Relaxed structures: amorphous Si75La20Ti5 oxide

A learned potential made each cell by melting and quenching, and set its density. DFT then relaxed only the atoms.

A cell of the glass (La6O53Si21Ti), relaxed in r2SCAN:
81
Lattice="10.7486 0 0 0 10.7486 0 0 0 10.7486" pbc="T T T"
O 5.89 1.845 0.077
Si 1.046 5.93 0.057
O 2.549 6.544 0.073
Si 3.463 7.847 0.167
Si 6.552 3.287 0.497
La 8.141 8.822 0.866
O 10.29 9.796 0.966
O 7.986 3.212 1.172
O 0.226 6.126 1.409
O 5.423 3.859 1.58
O 3.967 7.987 1.695
La 3.561 1.561 1.825
La 10.084 3.617 1.926
O 1.578 0.552 2.014
O 6.475 9.993 2.103
Si 0.525 10.133 2.235
O 6.965 5.882 2.369
O 1.578 8.778 2.481
Si 5.859 4.784 2.842
O 8.884 7.661 2.751
Si 3.132 8.616 2.953
O 4.641 5.64 3.43
Si 8.172 6.357 3.366
O 3.984 9.898 3.419
O 2.874 2.826 3.541
O 9.298 5.235 3.523
O 10.412 10.195 3.6
La 0.368 6.885 3.657
Ti 5.819 10.297 3.65
O 0.224 2.506 3.841
O 5.634 1.383 3.909
O 6.497 3.862 4.007
O 1.315 4.919 4
O 2.983 7.444 4.106
Si 1.559 3.358 4.282
Si 4.159 6.48 4.717
O 7.607 6.759 4.837
Si 6.077 2.582 4.912
O 6.835 9.386 4.869
O 5.218 7.476 5.413
La 0.143 0.618 5.477
Si 6.77 7.93 5.573
O 1.765 9.688 5.578
O 7.353 2.078 5.766
O 3.714 5.441 5.848
O 1.583 2.971 5.929
O 4.908 3.048 5.931
Si 4.443 4.337 6.796
O 7.333 8.066 7.075
Si 1.891 9.261 7.114
Si 7.867 2.075 7.317
O 0.899 5.135 7.303
O 9.791 7.058 7.269
O 9.232 1.234 7.369
Si 1.694 3.724 7.368
O 1.599 7.653 7.352
O 5.721 4.966 7.548
O 8.011 3.628 7.818
O 3.251 3.921 7.796
O 3.405 9.487 7.76
Si 0.489 6.599 7.864
O 0.779 10.178 7.854
Si 8.438 7.469 8.126
O 6.695 1.454 8.273
O 1.072 2.749 8.495
Si 7.017 4.72 8.5
O 7.811 6.096 8.731
Si 4.043 9.39 9.226
O 8.783 8.493 9.301
La 10.071 0.149 9.454
O 0.348 6.543 9.476
O 5.149 10.507 9.511
Si 6.417 0.753 9.71
O 4.647 7.917 9.762
O 6.501 4.236 9.944
Si 1.296 2.772 10.131
O 7.757 0.072 10.253
O 2.842 9.303 10.388
O 2.705 2.235 10.604
O 10.733 2.043 10.734
O 1.109 4.316 10.672

A cell of the glass (La6O53Si21Ti), relaxed in r2SCAN:
81
Lattice="10.7486 0 0 0 10.7486 0 0 0 10.7486" pbc="T T T"
Si 6.775 4.414 0.217
Si 10.494 1.064 0.283
O 6.646 10.694 0.283
Si 8.036 9.881 0.449
O 1.802 7.007 0.47
O 5.395 3.603 0.631
Si 0.349 6.278 0.669
O 9.324 0.076 0.768
O 10.042 7.456 1.15
O 0.927 1.454 1.316
Si 2.57 1.581 1.267
O 7.897 4.596 1.27
O 2.982 3.128 1.478
O 4.452 8.274 1.597
O 0.367 5.107 1.715
O 3.922 5.529 1.743
O 7.877 8.857 1.729
Si 4.312 3.972 1.811
O 3.436 0.686 2.256
La 5.312 10.193 2.339
Si 4.482 6.903 2.406
Si 9.124 7.971 2.362
O 6.035 6.553 2.71
La 9.442 4.098 2.863
O 8.183 2.031 3.013
O 5.005 3.542 3.226
O 8.561 6.707 3.246
O 9.884 8.954 3.356
O 3.718 7.135 3.818
O 1.705 8.868 3.782
Si 7.081 6.413 3.914
O 0.42 0.411 3.96
O 7.144 4.809 4.306
Si 0.315 9.56 4.273
O 6.853 10.706 4.255
Si 7.699 1.359 4.356
O 0.023 3.039 4.36
Si 5.912 3.755 4.564
Si 2.985 8.336 4.609
O 4.001 9.586 4.92
Si 10.626 1.599 4.958
O 6.574 2.375 5.091
O 6.731 7.342 5.134
O 9.029 1.155 5.374
O 4.884 4.318 5.676
O 0.05 9.332 5.833
O 2.479 7.629 5.976
La 6.219 9.301 6.085
La 3.213 0.978 6.345
O 0.721 1.396 6.342
Si 4.306 4.364 7.2
O 2.822 5.027 7.22
O 0.038 5.919 7.231
Ti 1.762 6.501 7.172
O 5.153 0.208 7.412
O 8.203 9.09 7.384
La 10.113 10.609 7.514
O 4.281 2.837 7.737
O 5.252 5.379 8.049
O 2.291 10.695 8.063
O 9.369 4.066 8.402
O 8.327 1.487 8.466
Si 9.875 5.609 8.536
O 8.636 6.658 8.538
O 1.802 7.521 8.645
O 6.298 7.785 8.574
Si 7.921 8.092 8.61
La 5.805 1.435 9.1
Si 8.765 2.827 9.241
Si 5.452 6.509 9.184
Si 2.161 10.691 9.641
O 4.07 7.085 9.75
O 0.528 0.21 9.847
O 7.296 3.367 9.782
O 10.655 5.778 9.925
O 8.386 8.964 9.903
Si 2.613 7.719 10.039
O 2.665 9.32 10.313
O 2.965 1.136 10.434
O 9.824 2.421 10.433
O 6.327 5.846 10.35

A cell of the glass (La6O53Si21Ti), relaxed in r2SCAN:
81
Lattice="10.7486 0 0 0 10.7486 0 0 0 10.7486" pbc="T T T"
O 5.455 0.29 0.011
Si 1.541 2.832 0.223
O 6.952 6.512 0.404
O 2.89 6.117 0.574
Si 10.359 6.917 0.841
Si 2.487 7.657 0.932
O 6.709 9.071 0.98
O 9.105 7.949 1.101
Si 7.533 7.69 1.316
O 0.941 7.683 1.399
O 5.872 2.741 1.468
O 1.623 3.235 1.799
O 10.174 5.617 1.803
O 3.505 8.179 2.085
O 8.045 4.252 2.388
La 5.623 0.327 2.501
Si 7.01 3.017 2.582
O 7.795 1.603 2.666
O 7.226 7.338 2.839
Si 9.461 4.78 2.966
O 3.543 0.247 3.29
Si 1.226 3.064 3.347
O 10.385 3.518 3.431
Si 3.756 7.938 3.708
O 7.406 9.895 3.784
O 1.166 1.543 3.884
O 3.624 6.318 3.903
O 6.256 3.239 4.041
La 9.492 0.707 4.084
O 5.289 8.416 4.098
Si 6.937 8.39 4.055
O 2.171 4.07 4.228
O 9.279 5.726 4.26
Ti 2.295 10.684 4.529
O 2.702 8.759 4.581
Si 3.18 5.131 4.907
O 0.395 9.993 4.994
O 7.884 7.77 5.244
Si 6.063 4.043 5.429
O 4.493 4.42 5.537
O 6.97 5.384 5.488
Si 8.354 6.213 5.497
O 8.534 1.949 5.592
O 3.089 0.567 6.009
O 2.421 5.867 6.166
La 10.588 8.527 6.581
O 6.528 3.225 6.762
O 9.296 6.252 6.806
Si 7.76 2.144 6.959
O 6.491 8.94 7.239
O 8.985 10.044 7.188
O 4.457 7.208 7.345
O 6.873 0.837 7.464
Si 2.967 6.601 7.49
Si 2.868 0.945 7.594
O 1.358 1.498 7.72
O 1.988 7.858 7.797
Si 7.503 10.117 7.752
Si 5.714 7.841 8.128
O 4.012 1.893 8.205
O 8.787 2.517 8.154
O 3.012 10.236 8.384
O 6.651 6.585 8.563
O 2.814 5.574 8.72
La 9.602 4.745 8.82
O 0.48 9.509 8.82
Si 2.026 9.104 8.934
La 10.537 1.016 9.147
O 7.52 9.998 9.4
O 5.302 8.591 9.518
O 7.4 4.329 9.694
La 5.442 2.464 9.756
Si 6.52 5.632 9.886
O 0.284 3.44 10.125
O 4.985 5.078 10.052
O 10.379 6.484 10.059
Si 3.355 5.118 10.168
O 2.597 8.539 10.331
Si 6.191 9.701 10.308
O 2.97 3.57 10.434
O 1.465 1.26 10.74

A cell of the glass (La4O52Si21Ti2), relaxed in r2SCAN:
79
Lattice="10.5837 0 0 0 10.5837 0 0 0 10.5837" pbc="T T T"
Si 3.614 2.293 0.04
O 7.262 3.895 0.428
O 9.491 2.496 0.489
Si 8.871 3.973 0.484
Si 5.746 4.446 0.542
O 10.343 6.839 0.469
Si 7.407 10.047 0.774
Si 3.298 8.201 0.892
O 1.863 8.913 1.255
O 0.599 0.613 1.389
O 8.658 0.213 1.476
O 3.411 6.701 1.511
Si 9.753 1.348 1.603
O 3.756 1.919 1.599
O 4.31 9.142 1.738
O 9.211 4.897 1.764
O 5.181 4.777 2.024
Si 10.193 6.173 1.969
O 6.786 9.311 2.092
Si 1.356 10.065 2.28
O 1.005 5.645 2.564
Si 4.35 6.046 2.671
Si 5.451 8.828 2.838
Si 2.978 1.812 3.004
O 9.722 2.115 3.043
O 1.692 2.812 3.026
O 9.576 7.24 3.028
O 2.503 0.264 3.125
O 5.378 7.221 3.157
O 0.348 9.448 3.388
Si 0.357 2.683 3.946
O 3.388 5.521 3.877
Si 10.413 8.116 4.125
O 3.865 2.306 4.247
O 5.221 9.65 4.228
Ti 1.606 5.516 4.297
O 0.131 4.145 4.623
O 1.062 7.196 4.647
O 0.669 1.588 5.088
O 6.093 1.453 5.202
O 5.647 4.053 5.314
Si 4.953 2.597 5.404
O 7.512 9.931 5.394
Si 5.979 10.426 5.442
O 9.601 8.458 5.479
O 7.676 5.623 6.036
Si 8.761 9.56 6.316
O 1.62 5.296 6.46
Si 0.325 1.274 6.648
Si 6.461 4.723 6.581
O 9.65 0.271 6.676
La 9.516 4.721 6.795
O 4.324 2.474 6.899
O 5.303 10.286 6.909
O 10.581 2.71 7.339
O 2.376 7.87 7.258
O 1.66 0.754 7.384
O 7.188 3.549 7.483
O 5.393 5.55 7.506
Si 1.913 6.407 7.646
O 8.225 9.077 7.75
La 2.369 3.203 7.985
La 3.296 9.795 8.049
O 0.413 6.362 8.431
La 6.135 1.659 8.542
O 3.007 5.704 8.631
O 6.03 7.928 8.655
Ti 4.769 6.552 8.887
Si 7.597 8.183 8.939
O 8.526 6.831 8.959
O 3.883 1.158 9.478
Si 9.891 6.276 9.618
O 9.533 4.677 9.739
O 3.603 8.137 9.892
O 2.301 3.084 10.203
O 4.944 3.269 10.326
O 5.589 5.812 10.285
O 6.602 0.485 10.424
O 7.914 8.841 10.376

A cell of the glass (La6O53Si20Ti2), relaxed in r2SCAN:
81
Lattice="10.7254 0 0 0 10.7254 0 0 0 10.7254" pbc="T T T"
Ti 6.414 5.991 0.019
O 0.641 0.564 0.116
Ti 1.701 5.921 0.16
Si 9.765 0.69 0.371
Si 1.782 1.731 0.424
O 3.274 1.225 0.568
Si 4.207 8.226 0.7
O 9.059 9.992 0.69
O 5.818 4.474 0.828
O 2.612 7.747 0.801
O 9.616 4.347 1.137
O 5.337 7.093 1.077
La 5.349 0.737 1.32
O 9.541 1.583 1.716
O 2.315 5.06 1.667
O 1.274 2.501 1.76
O 4.466 9.331 1.821
O 0.472 7.027 1.857
Si 8.471 9.446 2.117
Si 1.75 7.898 2.241
O 8.164 7.873 2.161
Si 5.816 4.589 2.475
O 1.444 9.443 2.581
O 7.068 10.103 2.59
Si 10.7 2.212 2.681
La 9.299 5.841 2.798
O 6.194 3.062 2.894
O 6.917 5.635 2.969
O 4.433 5.061 3.178
Si 2.842 5.444 3.16
O 2.76 7.119 3.28
O 9.581 9.79 3.295
La 6.073 7.961 3.46
O 10.258 3.438 3.609
Si 0.409 10.12 3.644
O 0.497 1.007 3.716
O 5.089 1.29 4.219
Si 6.403 2.317 4.326
O 2.087 4.844 4.432
O 7.786 1.569 4.473
O 0.739 9.381 5.021
O 8.115 8.015 5.083
O 5.594 9.59 5.135
O 9.476 5.726 5.345
Si 4.872 0.243 5.471
O 6.197 3.276 5.645
La 0.337 4.046 5.623
La 8.003 10.38 5.646
O 3.303 0.189 5.852
Si 8.939 7.06 6.106
O 5.284 6.65 6.599
Si 0.252 9.227 6.574
O 5.855 0.93 6.655
O 10.3 7.751 6.728
O 9.888 10.349 6.879
Si 6.297 2.478 7.097
O 7.914 6.753 7.346
Si 2.73 10.556 7.35
O 1.994 3.709 7.386
O 1.669 9.331 7.385
O 7.865 2.246 7.567
La 4.011 5.016 7.744
Si 6.367 7.14 7.665
O 1.966 1.123 7.913
O 10.484 2.571 7.879
O 5.359 3.223 8.123
O 6.287 8.733 8.083
O 4.068 10.256 8.154
Si 1.372 2.552 8.318
Si 9.035 2.515 8.671
O 5.942 6.218 9.011
Si 5.25 9.606 9.035
O 8.824 3.984 9.295
O 2.916 5.724 9.683
O 9.048 1.376 9.808
O 1.58 2.802 9.896
O 4.4 8.496 9.872
O 0.103 5.67 9.955
O 5.956 10.628 10.021
Si 9.424 5 10.429
O 8.205 6.11 10.657

A cell of the glass (La6O53Si21Ti), relaxed in r2SCAN:
81
Lattice="10.7486 0 0 0 10.7486 0 0 0 10.7486" pbc="T T T"
O 10.548 7.281 0.334
O 2.209 6.054 0.387
O 6.929 8.325 0.524
O 7.643 5.437 0.738
O 1.276 3.511 0.815
O 8.753 3.086 0.929
O 4.343 0.164 1.133
O 9.73 0.421 1.261
Si 2.086 4.764 1.38
La 5.543 6.375 1.598
O 3.662 4.377 1.712
La 8.966 7.832 1.741
Si 3.927 0.533 2.626
O 5.954 4.098 2.734
O 2.385 0.093 2.819
Si 9.706 0.191 2.834
O 1.543 5.345 2.802
O 9.686 5.937 2.863
O 4.11 2.093 3.002
Si 4.431 3.666 2.984
La 8.27 4.038 3.079
O 10.384 9.456 3.152
O 4.217 6.812 3.364
O 8.22 0.237 3.54
O 7.142 7.025 3.561
O 4.876 10.414 3.578
Si 0.221 5.453 3.716
O 10.706 1.077 3.754
Ti 1.208 10.253 4.034
O 10.522 3.997 4.229
O 3.954 4.338 4.402
O 1.91 8.668 4.626
Si 4.139 5.947 4.673
O 8.258 2.52 4.907
O 0.469 6.486 4.941
Si 7.942 0.954 4.992
Si 6.641 7.361 5.052
Si 5.305 10.236 5.113
O 5.825 8.738 5.26
O 6.468 0.55 5.476
O 1.534 0.477 5.649
O 5.555 6.171 5.575
Si 1.65 7.375 5.57
O 2.957 6.372 5.713
La 10.651 2.499 5.939
O 9.027 0.431 6.133
O 4.078 10.548 6.094
O 7.841 7.476 6.162
Si 2.722 0.358 6.748
O 1.24 7.926 7.031
O 2.919 1.898 7.255
O 10.289 4.314 7.258
Si 8.212 7.857 7.703
Si 9.036 0.207 7.777
O 3.705 7.899 7.858
O 8.88 9.334 7.945
O 5.494 2.281 8.007
O 2.29 10.16 7.97
La 4.602 5.951 8.089
Si 2.282 8.547 8.148
O 9.125 6.636 8.226
O 10.322 0.97 8.352
O 7.771 1.052 8.376
Si 3.913 2.443 8.444
Si 10.13 5.357 8.445
O 6.805 7.885 8.542
O 3.631 3.974 8.744
O 0.804 5.926 8.969
Si 6.716 2.061 9.054
O 7.218 3.543 9.51
O 3.721 1.316 9.636
O 9.569 4.507 9.748
O 1.782 8.235 9.652
O 5.217 9.726 9.714
Si 6.023 8.317 9.938
O 5.027 7.035 10.133
Si 1.101 6.886 10.258
Si 4.85 0.406 10.392
O 6.188 1.325 10.399
La 10.629 2.007 10.62
Si 8.233 4.217 10.63
